Relaxed point defects in PAsB2 (I-42d)

Each is one defect in a periodic cell, named by the atoms that it adds and removes. Nearby atoms may have rearranged, and its site needn't be the most stable one. Unless it was free, the lattice is the bulk crystal's, which may come from another functional.

One interstitial As atom (As21B40P20, charge +2, atomic moments summing to 0.6 μB), loosely relaxed in r2SCAN+rVV10:
81
Lattice="4.6522 0 9.2903 -9.3044 4.6522 0 -4.6522 -9.3044 0" pbc="T T T"
As -7.058 -6.956 0.024
P -4.704 -4.698 0.011
As -2.489 -2.522 0.03
As -11.485 -2.193 0.006
P -4.65 -0.019 0.002
As -6.874 2.294 0.012
B -8.21 1.212 1.147
B -5.754 -5.852 1.155
B -10.337 -5.796 1.167
B -3.689 -3.585 1.224
B -8.21 -3.477 1.166
B -5.734 -1.165 1.164
B -10.28 -1.087 1.184
B -3.619 1.155 1.176
B -3.331 -7.921 1.341
B -1.367 -1.339 1.359
P -4.66 -6.958 2.349
As -6.979 -4.661 2.324
As -2.305 -4.658 2.325
P -9.264 -2.31 2.332
P -4.692 -2.333 2.347
P -0.012 -2.329 2.332
As -6.973 0.016 2.323
P -4.656 2.332 2.342
As -11.535 -4.659 2.395
As -2.446 0.006 2.406
B -8.134 -5.901 3.487
B -3.459 -5.884 3.484
B -10.41 -3.374 3.523
B -5.828 -3.409 3.494
B -1.162 -3.41 3.507
B -3.551 -1.265 3.547
B -8.122 -1.24 3.495
B -1.183 1.228 3.465
B -5.826 1.262 3.493
B -8.154 3.423 3.478
P -6.975 -6.973 4.631
P -2.315 -6.975 4.64
As -4.592 -4.632 4.605
P -6.969 -2.323 4.649
As -0.036 -0.002 4.615
P -6.989 2.33 4.641
As -9.275 -4.65 4.66
P -2.328 -2.324 4.653
As -9.294 -0.014 4.664
As -4.687 0.018 4.681
B -3.463 -8.126 5.731
B -5.813 -5.815 5.709
B -1.245 -5.829 5.827
B -8.015 -3.501 5.811
B -3.382 -3.49 5.809
B -5.909 -1.164 5.827
B -1.26 -1.157 5.796
B -8.056 1.168 5.815
B -3.399 1.176 5.81
B -5.918 3.516 5.787
P -6.811 -4.643 6.836
P 2.21 0.013 6.841
As -4.647 -6.971 6.939
P -2.321 -4.66 6.975
As -9.265 -2.355 7.001
As -4.61 -2.301 6.96
As -0.028 -2.34 6.959
P -6.98 -0.003 6.972
P -2.317 0.011 6.962
As -4.681 2.378 7.012
B -3.171 3.496 7.939
B -1.389 -8.164 8.035
B -3.511 -5.709 8.12
B -1.174 -3.591 8.139
B -5.76 -3.546 8.114
B -3.46 -1.056 8.131
B 1.137 -1.098 8.113
B -1.12 1.049 8.106
B 1.168 -5.715 8.167
B -5.822 1.048 8.159
P 3.549 -0.469 9.032
As -8.481 -4.442 9.199
P -4.635 -4.627 9.289
As -2.317 -2.324 9.288
P -4.594 0.035 9.287

One interstitial B atom (As20B41P20, charge +2, atomic moments summing to 0.6 μB), loosely relaxed in r2SCAN+rVV10:
81
Lattice="4.6522 0 9.2903 -9.3044 4.6522 0 -4.6522 -9.3044 0" pbc="T T T"
As -6.985 -6.984 0.003
P -4.68 -4.675 0.006
As -11.636 -2.341 -0.001
As -6.981 -2.336 0.007
As -2.485 -2.348 0.008
P -9.313 -0.112 0.006
P -4.666 0.009 0.001
B -9.66 1.963 0.305
B -1.016 -1.209 1.114
B -8.257 1.21 1.132
B -3.58 -8.138 1.172
B -10.36 -5.808 1.17
B -5.746 -5.83 1.172
B -8.235 -3.491 1.169
B -3.637 -3.531 1.206
B -10.404 -1.195 1.189
B -5.742 -1.16 1.156
B -3.58 1.153 1.158
P -4.656 -6.985 2.323
As -6.985 -4.656 2.328
As -2.337 -4.666 2.338
As -11.619 -4.648 2.32
P -9.304 -2.341 2.338
P -4.684 -2.33 2.342
As -6.991 -0.007 2.33
As -2.34 -0.028 2.319
P -4.645 2.321 2.324
P -0.004 -2.329 2.429
B -8.143 -5.909 3.487
B -3.5 -5.914 3.495
B -10.473 -3.404 3.496
B -5.834 -3.404 3.5
B -1.185 -3.42 3.521
B -8.155 -1.251 3.495
B -3.502 -1.271 3.488
B -1.16 1.234 3.472
B -5.826 1.261 3.477
B -8.114 3.424 3.508
P -6.973 -6.983 4.628
P -2.326 -6.979 4.647
As -9.296 -4.652 4.646
As -4.654 -4.654 4.645
As -4.662 -0.004 4.636
As -0.003 0.003 4.649
As 0.003 -4.664 4.671
P -6.982 -2.317 4.653
P -2.34 -2.331 4.658
P -6.97 2.326 4.653
B -3.403 -8.139 5.805
B -5.9 -5.82 5.795
B -1.261 -5.82 5.819
B -8.055 -3.483 5.807
B -3.407 -3.497 5.814
B -5.903 -1.153 5.82
B -1.258 -1.161 5.803
B -8.05 1.173 5.822
B -3.399 1.155 5.785
B -5.91 3.499 5.807
P -6.955 -4.638 6.945
As -4.619 2.356 6.935
As -4.648 -6.971 6.959
P -2.331 -4.658 6.972
As -9.301 -2.325 6.967
As -4.655 -2.33 6.963
As -0.016 -2.331 6.964
P -6.989 -0.002 6.986
P -2.32 0.008 6.954
P 2.333 0.012 6.959
B -1.169 -8.221 8.131
B -3.492 -5.729 8.134
B 1.154 -5.73 8.148
B -5.808 -3.575 8.131
B -1.171 -3.585 8.133
B -3.465 -1.086 8.104
B 1.131 -1.033 8.094
B -1.157 1.076 8.113
B -3.458 3.61 8.108
B -5.791 1.098 8.153
P -9.274 -4.621 9.263
P -4.644 -4.648 9.288
As -2.28 2.358 9.264

P in place of one B atom (As20B39P21, charge +2), loosely relaxed in r2SCAN+rVV10:
80
Lattice="4.6522 0 9.2903 -9.3044 4.6522 0 -4.6522 -9.3044 0" pbc="T T T"
B -10.347 -5.844 1.14
B -5.754 -5.791 1.146
P -3.563 -8.143 1.161
B -8.229 -3.481 1.155
B -3.587 -3.49 1.164
B -5.726 -1.165 1.159
B -1.098 -1.195 1.17
B -10.35 -1.135 1.179
B -8.218 1.163 1.166
B -3.575 1.151 1.155
As -6.99 -4.635 2.327
As -2.327 -4.642 2.318
P -9.288 -2.324 2.321
P -4.653 -2.326 2.319
As -6.969 -0.004 2.32
As -2.332 -0.007 2.315
P -9.3 2.31 2.316
P -4.634 2.305 2.323
P -4.752 -6.869 2.425
As -11.512 -4.764 2.434
B -8.139 -5.907 3.483
B -3.474 -5.878 3.508
B -10.443 -3.379 3.508
B -5.815 -3.395 3.484
B -1.163 -3.404 3.486
B -3.488 -1.26 3.483
B -8.136 -1.248 3.485
B -5.814 1.246 3.483
B -1.192 1.235 3.506
B -8.163 3.372 3.508
P -6.972 -2.322 4.639
P -2.319 -2.327 4.637
As -9.301 -0.004 4.64
As -4.647 -0.006 4.637
P -2.327 -6.979 4.652
As -9.288 -4.66 4.659
As -4.656 -4.636 4.659
As -0.002 -0.002 4.651
P -6.973 2.309 4.652
P -2.338 2.326 4.656
B -3.41 -8.141 5.802
B -5.901 -5.82 5.808
B -1.252 -5.812 5.805
B -8.043 -3.485 5.805
B -3.387 -3.489 5.804
B -5.901 -1.162 5.801
B -1.255 -1.168 5.806
B -3.403 1.149 5.805
B -8.063 1.161 5.804
B -5.907 3.486 5.806
As -4.63 -2.318 6.947
P -6.973 0.009 6.948
P 2.309 -0.008 6.95
As -4.657 2.306 6.95
As -4.651 -6.981 6.966
P -6.974 -4.654 6.955
P -2.32 -4.655 6.965
As -9.301 -2.331 6.951
As -0.002 -2.329 6.962
P -2.321 -0.004 6.964
B -1.19 -8.22 8.098
B -3.486 -5.729 8.122
B 1.141 -5.703 8.102
B -5.785 -3.598 8.103
B -1.167 -3.578 8.125
B -3.482 -1.074 8.129
B 1.154 -1.077 8.124
B -5.816 1.07 8.13
B -1.159 1.069 8.125
B -3.473 3.549 8.104
As -6.858 -2.219 9.175
P -4.751 4.538 9.177
As -2.333 -6.985 9.288
P -4.633 -4.652 9.285
P -0.001 -4.642 9.286
As -2.319 -2.325 9.287
As 2.309 -2.344 9.278
P -4.63 0.015 9.282
P 0.001 -0.006 9.284
As -2.319 2.313 9.288

P in place of one B atom (As20B39P21, charge +1, atomic moments summing to 0.4 μB), loosely relaxed in r2SCAN+rVV10:
80
Lattice="4.6522 0 9.2903 -9.3044 4.6522 0 -4.6522 -9.3044 0" pbc="T T T"
As -6.972 -6.994 0.003
P -4.653 -4.664 0.004
P -3.607 -8.103 1.118
B -10.353 -5.83 1.139
B -5.755 -5.8 1.163
B -8.229 -3.477 1.158
B -3.594 -3.504 1.168
B -5.724 -1.168 1.159
B -1.106 -1.211 1.162
B -10.337 -1.124 1.176
B -3.576 1.149 1.158
B -8.211 1.175 1.163
As -6.992 -4.637 2.33
As -2.324 -4.65 2.325
P -9.29 -2.319 2.32
P -4.653 -2.332 2.319
As -6.968 -0.003 2.319
As -2.324 -0.012 2.317
P -9.3 2.316 2.315
P -4.639 2.311 2.319
As -11.541 -4.73 2.401
P -4.769 -6.847 2.481
B -8.147 -5.906 3.486
B -3.48 -5.866 3.53
B -10.452 -3.374 3.499
B -5.815 -3.395 3.488
B -1.157 -3.401 3.482
B -3.489 -1.267 3.478
B -8.136 -1.25 3.486
B -5.815 1.249 3.481
B -1.204 1.243 3.52
B -8.164 3.386 3.497
P -6.971 -2.323 4.642
P -2.312 -2.327 4.633
As -9.3 -0.005 4.641
As -4.648 -0.014 4.628
As -0.006 0.003 4.647
P -6.977 2.316 4.642
P -2.325 -6.975 4.654
As -9.295 -4.654 4.655
As -4.647 -4.625 4.669
P -2.347 2.324 4.66
B -3.411 -8.142 5.8
B -5.903 -5.817 5.806
B -1.244 -5.818 5.812
B -8.042 -3.49 5.807
B -3.378 -3.482 5.807
B -5.899 -1.163 5.802
B -1.253 -1.167 5.806
B -3.41 1.141 5.798
B -8.059 1.163 5.801
B -5.91 3.486 5.802
As -4.623 -2.316 6.95
P -6.971 0.009 6.95
P 2.305 -0.012 6.949
As -4.657 2.299 6.943
As -4.65 -6.978 6.967
P -6.968 -4.658 6.961
P -2.315 -4.658 6.969
As -9.296 -2.339 6.968
As -0.003 -2.334 6.964
P -2.319 -0.004 6.964
B -1.19 -8.242 8.098
B -3.478 -5.734 8.129
B 1.155 -5.709 8.107
B -5.772 -3.594 8.097
B -1.161 -3.587 8.132
B -3.481 -1.068 8.134
B 1.152 -1.082 8.126
B -5.818 1.072 8.132
B -1.159 1.071 8.127
B -3.475 3.532 8.088
P -4.771 4.479 9.145
As -6.808 -2.2 9.159
P -4.629 -4.652 9.283
As 2.299 -2.352 9.285
As -2.315 -2.325 9.286
P -4.624 0.025 9.286
P 0.001 -0.007 9.284
As -2.312 2.322 9.283

As in place of one B atom (As21B39P20, charge +2), loosely relaxed in r2SCAN+rVV10:
80
Lattice="4.6522 0 9.2903 -9.3044 4.6522 0 -4.6522 -9.3044 0" pbc="T T T"
As -6.985 -6.988 -0.001
B -10.334 -5.852 1.143
As -3.553 -8.144 1.157
B -5.765 -5.782 1.152
B -8.233 -3.475 1.156
B -3.593 -3.494 1.164
B -5.726 -1.165 1.16
B -1.106 -1.209 1.164
B -10.342 -1.123 1.177
B -3.572 1.145 1.154
B -8.211 1.167 1.166
As -6.999 -4.626 2.328
As -2.33 -4.642 2.315
P -9.29 -2.32 2.321
P -4.654 -2.327 2.318
As -6.968 -0.004 2.321
As -2.328 -0.009 2.312
P -9.299 2.309 2.313
P -4.625 2.297 2.323
P -4.785 -6.832 2.462
As -11.474 -4.798 2.469
B -8.14 -5.906 3.486
B -3.48 -5.867 3.52
B -10.434 -3.381 3.518
B -5.816 -3.392 3.486
B -1.162 -3.405 3.482
B -3.486 -1.262 3.479
B -8.136 -1.247 3.486
B -5.812 1.244 3.483
B -1.203 1.239 3.516
B -8.162 3.365 3.513
P -6.971 -2.32 4.641
P -2.316 -2.327 4.634
As -9.302 -0.005 4.64
As -4.644 -0.01 4.634
As -0.004 -0.001 4.648
P -2.329 -6.98 4.652
As -9.282 -4.659 4.669
As -4.656 -4.627 4.668
P -6.975 2.303 4.655
P -2.344 2.326 4.665
B -3.416 -8.141 5.798
B -5.902 -5.818 5.813
B -1.252 -5.814 5.804
B -8.038 -3.485 5.809
B -3.38 -3.484 5.805
B -5.899 -1.161 5.8
B -1.255 -1.167 5.804
B -3.408 1.145 5.807
B -8.064 1.16 5.803
B -5.91 3.485 5.805
As -4.618 -2.314 6.942
P -6.975 0.014 6.943
P 2.298 -0.009 6.942
As -4.661 2.297 6.944
As -4.651 -6.98 6.967
P -6.972 -4.652 6.959
P -2.319 -4.656 6.965
As -9.301 -2.333 6.951
As -0.005 -2.331 6.961
P -2.32 -0.003 6.964
B -1.201 -8.226 8.086
B -3.484 -5.729 8.123
B 1.141 -5.696 8.094
B -5.773 -3.594 8.095
B -1.169 -3.579 8.126
B -3.479 -1.071 8.131
B 1.149 -1.079 8.122
B -5.818 1.069 8.13
B -1.159 1.071 8.125
B -3.477 3.539 8.093
As -6.82 -2.181 9.137
P -4.786 4.498 9.138
P -4.631 -4.65 9.287
P -0.005 -4.644 9.288
As 2.297 -2.351 9.277
As -2.319 -2.324 9.288
P -4.622 0.024 9.284
P -0.001 -0.007 9.284
As -2.317 2.316 9.289

As in place of one B atom (As21B39P20, charge +1, atomic moments summing to 0.4 μB), loosely relaxed in r2SCAN+rVV10:
80
Lattice="4.6522 0 9.2903 -9.3044 4.6522 0 -4.6522 -9.3044 0" pbc="T T T"
As -6.973 -6.994 0
P -4.659 -4.662 0.003
P -9.272 0.032 -0.001
As -3.586 -8.123 1.141
B -10.333 -5.845 1.142
B -5.772 -5.784 1.165
B -8.236 -3.469 1.159
B -3.601 -3.507 1.168
B -5.725 -1.167 1.159
B -1.111 -1.221 1.156
B -10.336 -1.115 1.177
B -3.567 1.141 1.156
B -8.205 1.178 1.163
As -7.004 -4.626 2.329
As -2.327 -4.646 2.324
P -9.295 -2.315 2.322
P -4.655 -2.332 2.319
As -6.967 -0.003 2.319
As -2.318 -0.015 2.312
P -9.295 2.317 2.312
P -4.626 2.299 2.318
As -11.478 -4.782 2.449
P -4.816 -6.793 2.52
B -8.146 -5.906 3.488
B -3.481 -5.854 3.538
B -10.438 -3.378 3.514
B -5.816 -3.394 3.49
B -1.155 -3.4 3.479
B -3.487 -1.267 3.473
B -8.135 -1.249 3.486
B -5.813 1.247 3.48
B -1.215 1.246 3.525
B -8.158 3.377 3.503
P -6.97 -2.322 4.643
P -2.31 -2.325 4.629
As -9.3 -0.004 4.64
As -4.648 -0.018 4.625
As -0.007 0.003 4.64
P -6.979 2.309 4.647
P -2.325 -6.975 4.653
As -9.286 -4.653 4.667
As -4.647 -4.618 4.677
P -2.353 2.322 4.668
B -3.418 -8.141 5.793
B -5.903 -5.816 5.809
B -1.244 -5.818 5.811
B -8.034 -3.489 5.813
B -3.373 -3.475 5.807
B -5.899 -1.163 5.804
B -1.253 -1.165 5.802
B -3.418 1.138 5.799
B -8.059 1.163 5.802
B -5.912 3.486 5.801
As -4.614 -2.315 6.946
P -6.977 0.012 6.947
P 2.294 -0.01 6.938
As -4.661 2.291 6.939
As -4.65 -6.978 6.967
P -6.964 -4.657 6.964
P -2.314 -4.657 6.967
As -9.296 -2.34 6.964
As -0.005 -2.332 6.962
P -2.32 -0.002 6.962
B -1.203 -8.243 8.082
B -3.478 -5.732 8.127
B 1.151 -5.704 8.102
B -5.765 -3.593 8.094
B -1.163 -3.584 8.13
B -3.481 -1.065 8.134
B 1.15 -1.083 8.123
B -5.822 1.07 8.133
B -1.159 1.071 8.126
B -3.476 3.523 8.077
As -6.786 -2.173 9.132
P -4.811 4.443 9.097
P -4.627 -4.651 9.285
As 2.289 -2.36 9.285
As -2.318 -2.323 9.286
P 0.001 -0.008 9.283
As -2.308 2.325 9.283

B in place of one P atom (As40B81P39, charge -2), relaxed in r2SCAN+rVV10:
160
Lattice="9.3044 4.6522 -9.2903 4.6522 -9.3044 -9.2903 -4.6522 9.3044 -9.2903" pbc="T T T"
B 8.137 5.905 -24.399
P 6.978 2.329 -23.233
P 6.98 6.975 -23.231
B 5.905 1.166 -22.066
B 10.561 1.16 -22.065
B 8.054 3.491 -22.07
B 5.904 5.815 -22.068
P 6.977 0 -20.904
P 11.632 -0.006 -20.901
As 4.645 2.321 -20.898
As 9.304 2.326 -20.904
P 6.977 4.65 -20.905
As 4.65 6.977 -20.902
B 10.479 -1.084 -19.732
B 3.477 1.076 -19.74
B 8.144 1.071 -19.742
B 5.813 3.577 -19.743
B 3.488 5.723 -19.742
B 8.139 5.726 -19.743
B 5.811 8.232 -19.74
As 11.662 -2.362 -18.595
P 4.641 -0.001 -18.579
P 9.31 -0.005 -18.581
As 2.29 2.294 -18.565
As 6.977 2.324 -18.581
P 4.647 4.646 -18.579
P 9.303 4.652 -18.58
As 6.975 6.979 -18.579
P 4.651 9.314 -18.58
B 0.974 1.066 -17.512
B 3.677 12.889 -17.511
B 10.39 -3.488 -17.418
B 3.566 -1.165 -17.418
B 8.233 -1.165 -17.419
B 5.723 1.16 -17.42
B 10.379 1.161 -17.417
B 3.568 3.477 -17.429
B 8.23 3.487 -17.418
B 1.071 5.812 -17.421
B 5.723 5.812 -17.42
B 3.58 8.144 -17.42
B 5.727 10.48 -17.421
As 11.662 -4.665 -16.291
P 4.645 -2.323 -16.261
P 9.31 -2.331 -16.262
As 2.293 0.012 -16.291
As 6.979 -0.002 -16.257
P 0.008 2.291 -16.29
P 4.646 2.323 -16.26
P 9.306 2.325 -16.255
As 2.325 4.645 -16.26
As 6.977 4.651 -16.254
P 4.651 6.978 -16.256
As 2.325 9.311 -16.26
As 6.972 9.311 -16.262
P 4.643 11.663 -16.289
B 10.478 -5.894 -15.109
B 3.49 -3.402 -15.096
B 8.143 -3.399 -15.097
B 1.167 -1.253 -15.109
B 5.813 -1.255 -15.098
B 10.466 -1.251 -15.097
B 3.478 1.241 -15.109
B 8.14 1.251 -15.093
B 1.154 3.384 -15.112
B 5.813 3.395 -15.096
B 3.488 5.9 -15.096
B 8.142 5.902 -15.091
B 1.163 8.056 -15.096
B 5.819 8.051 -15.095
B 3.497 10.572 -15.111
As 4.648 -4.655 -13.929
As 9.307 -4.656 -13.941
P 2.323 -2.323 -13.941
P 6.977 -2.327 -13.935
As -0.001 0 -13.948
As 4.648 0.003 -13.941
As 9.307 0.003 -13.929
P 2.324 2.322 -13.942
P 6.981 2.328 -13.929
As 0 4.646 -13.942
As 4.657 4.653 -13.928
P 2.325 6.978 -13.934
P 6.98 6.978 -13.927
As -0.007 9.303 -13.927
As 4.65 9.311 -13.942
B 3.41 -5.826 -12.761
B 8.053 -5.814 -12.774
B 5.906 -3.492 -12.773
B 3.4 -1.164 -12.777
B 8.05 -1.161 -12.773
B 1.249 1.161 -12.779
B 5.903 1.161 -12.774
B 10.545 1.174 -12.761
B -1.258 3.491 -12.775
B 3.398 3.485 -12.776
B 8.051 3.485 -12.762
B 1.248 5.815 -12.774
B 5.919 5.806 -12.759
B 3.404 8.141 -12.774
B -1.268 8.15 -12.759
As 4.639 -7.01 -11.578
P 6.974 -4.659 -11.608
As 4.653 -2.325 -11.612
P 2.326 0.002 -11.615
P 6.981 0.006 -11.608
As -0.002 2.327 -11.613
As 4.657 2.331 -11.607
As 9.316 2.358 -11.577
P -2.329 4.657 -11.61
P 2.325 4.652 -11.613
P 7.011 4.66 -11.58
As -0.008 6.979 -11.608
As 4.658 6.978 -11.608
P -2.361 9.296 -11.579
B 5.817 -5.738 -10.452
B 3.492 -3.581 -10.451
B 1.164 -1.074 -10.452
B 5.816 -1.072 -10.452
B 3.49 1.075 -10.453
B 8.139 1.085 -10.453
B 1.159 3.581 -10.45
B 3.492 5.724 -10.45
B 5.827 3.576 -10.449
B 8.238 5.628 -10.36
B -1.176 5.736 -10.441
B 1.16 8.232 -10.45
B -3.588 8.33 -10.358
P 4.652 -4.662 -9.29
As 2.327 -2.327 -9.29
As 6.978 -2.326 -9.289
P 4.656 0.006 -9.289
As 2.325 2.328 -9.29
As 7.013 2.358 -9.275
P -0.008 4.657 -9.29
P 4.661 4.652 -9.288
As -2.359 7.014 -9.304
As 2.325 6.978 -9.29
B 3.576 -5.828 -8.131
B 3.58 -1.161 -8.13
B 1.073 1.164 -8.128
B 5.735 1.175 -8.139
B -1.076 3.49 -8.127
B 3.58 3.492 -8.13
B 1.071 5.816 -8.128
As 2.33 -4.659 -6.971
P 4.651 -2.327 -6.966
As 2.326 0.001 -6.964
P -0.003 2.327 -6.964
P 4.657 2.328 -6.969
As 2.323 4.653 -6.966
B 3.485 -3.399 -5.804
B 1.161 -1.25 -5.801
B 3.49 1.257 -5.805
B 1.163 3.4 -5.803
P 2.322 -2.326 -4.637
As -0.001 0 -4.631
P 2.322 2.323 -4.638
B 1.253 1.167 -3.471
B -0.001 0 -0.001

B in place of one As atom (As39B81P40, charge -2), relaxed in r2SCAN+rVV10:
160
Lattice="9.3044 4.6522 -9.2903 4.6522 -9.3044 -9.2903 -4.6522 9.3044 -9.2903" pbc="T T T"
P 9.303 4.652 -27.857
B 8.279 5.77 -24.248
P 7.019 2.374 -23.22
P 7.026 6.937 -23.229
B 8.186 3.626 -22.202
B 5.926 1.191 -22.073
B 10.556 1.175 -22.057
B 5.918 5.82 -22.062
P 6.979 0.012 -20.904
P 11.624 0.004 -20.902
As 4.659 2.333 -20.904
As 9.291 2.37 -20.947
P 7.023 4.648 -20.946
As 4.658 6.977 -20.903
B 8.152 1.093 -19.759
B 5.838 3.591 -19.764
B 8.142 5.731 -19.754
B 10.469 -1.076 -19.738
B 3.492 1.081 -19.742
B 3.491 5.728 -19.743
B 5.814 8.237 -19.736
As 11.631 -2.328 -18.571
P 4.642 0.001 -18.571
P 9.303 0.009 -18.588
As 2.323 2.322 -18.574
As 6.98 2.329 -18.589
P 4.661 4.651 -18.589
As 6.981 6.977 -18.585
P 4.652 9.313 -18.569
B 10.396 -3.5 -17.401
B 3.559 -1.151 -17.401
B 8.237 -1.163 -17.421
B 1.078 1.163 -17.407
B 5.727 1.167 -17.423
B 10.384 1.159 -17.419
B 3.584 3.49 -17.424
B 8.233 3.49 -17.424
B 1.076 5.813 -17.418
B 5.727 5.818 -17.422
B 3.576 8.143 -17.417
B 5.713 10.491 -17.397
B 3.572 12.794 -17.406
P 4.64 -2.323 -16.256
P 9.315 -2.328 -16.256
As 6.978 -0.001 -16.259
P 4.648 2.322 -16.257
P 9.307 2.324 -16.26
As 2.323 4.646 -16.255
As 6.976 4.65 -16.259
P 4.651 6.978 -16.257
As 2.327 9.311 -16.256
As 6.97 9.313 -16.254
As 11.674 -4.639 -16.211
As 2.28 -0.012 -16.211
P -0.005 2.282 -16.214
P 4.655 11.676 -16.213
B 10.479 -5.904 -15.103
B 3.46 -3.377 -15.088
B 8.144 -3.4 -15.096
B 5.812 -1.252 -15.097
B 10.495 -1.275 -15.088
B 8.147 1.247 -15.097
B 3.477 1.252 -15.103
B 1.168 3.387 -15.098
B 5.814 3.396 -15.099
B 3.488 5.901 -15.097
B 8.138 5.904 -15.097
B 1.164 8.056 -15.098
B 5.81 8.055 -15.094
B 3.483 10.57 -15.098
B 1.024 -1.116 -14.956
As 4.637 -4.64 -13.936
As 9.315 -4.649 -13.936
P 2.276 -2.285 -13.939
P 6.977 -2.326 -13.935
B 0 0 -13.935
As 4.64 -0.001 -13.936
As 9.317 -0.011 -13.937
P 2.284 2.277 -13.93
P 6.978 2.322 -13.934
As 0.001 4.641 -13.934
As 4.639 4.639 -13.932
P 2.325 6.978 -13.934
P 6.972 6.977 -13.934
As 0.01 9.319 -13.933
As 4.649 9.317 -13.933
B 1.117 1.024 -12.914
B 3.395 -5.814 -12.772
B 8.055 -5.81 -12.776
B 5.901 -3.489 -12.772
B 3.386 -1.168 -12.772
B 8.056 -1.164 -12.773
B 5.901 1.158 -12.776
B 10.561 1.162 -12.772
B -1.252 3.478 -12.767
B 3.376 3.461 -12.782
B 8.052 3.487 -12.773
B 1.251 5.812 -12.774
B 5.898 5.809 -12.773
B -1.248 8.148 -12.775
B 3.399 8.145 -12.774
P 2.281 0.004 -11.656
As 0.011 2.282 -11.658
As 4.648 -6.977 -11.609
P 6.977 -4.651 -11.612
As 4.645 -2.324 -11.613
P 6.978 -0.002 -11.613
As 4.643 2.32 -11.614
As 9.306 2.325 -11.61
P -2.322 4.649 -11.613
P 2.322 4.641 -11.614
P 6.975 4.65 -11.609
As 0.001 6.98 -11.61
As 4.648 6.978 -11.61
P -2.325 9.307 -11.61
B 1.163 -1.079 -10.464
B 5.813 -1.077 -10.452
B 3.465 1.061 -10.474
B 1.151 3.559 -10.469
B 5.81 3.572 -10.451
B 5.817 -5.727 -10.448
B 3.49 -3.584 -10.446
B 8.139 1.074 -10.449
B -1.166 5.729 -10.449
B 3.489 5.72 -10.45
B 8.142 5.723 -10.446
B -3.491 8.234 -10.446
B 1.161 8.238 -10.45
P 4.65 -4.662 -9.279
As 2.322 -2.324 -9.294
As 6.978 -2.326 -9.289
P 0 0 -9.301
P 4.642 0.001 -9.3
As 2.323 2.324 -9.298
As 6.98 2.33 -9.285
P -0.002 4.644 -9.298
P 4.659 4.652 -9.281
As -2.33 6.981 -9.281
As 2.324 6.979 -9.29
B 3.59 -5.839 -8.106
B 3.578 -1.165 -8.132
B 1.07 1.163 -8.134
B 5.72 1.163 -8.134
B -1.08 3.493 -8.128
B 3.576 3.487 -8.131
B 1.066 5.815 -8.131
As 2.332 -4.66 -6.964
P 4.653 -2.326 -6.967
As 2.326 0.003 -6.97
P -0.004 2.328 -6.969
P 4.655 2.331 -6.967
As 2.323 4.655 -6.968
B 3.494 -3.403 -5.804
B 1.165 -1.252 -5.808
B 3.489 1.257 -5.808
B 1.156 3.406 -5.806
P 2.33 -2.325 -4.645
As -0.001 0 -4.644
P 2.324 2.331 -4.644
B 1.252 1.165 -3.482
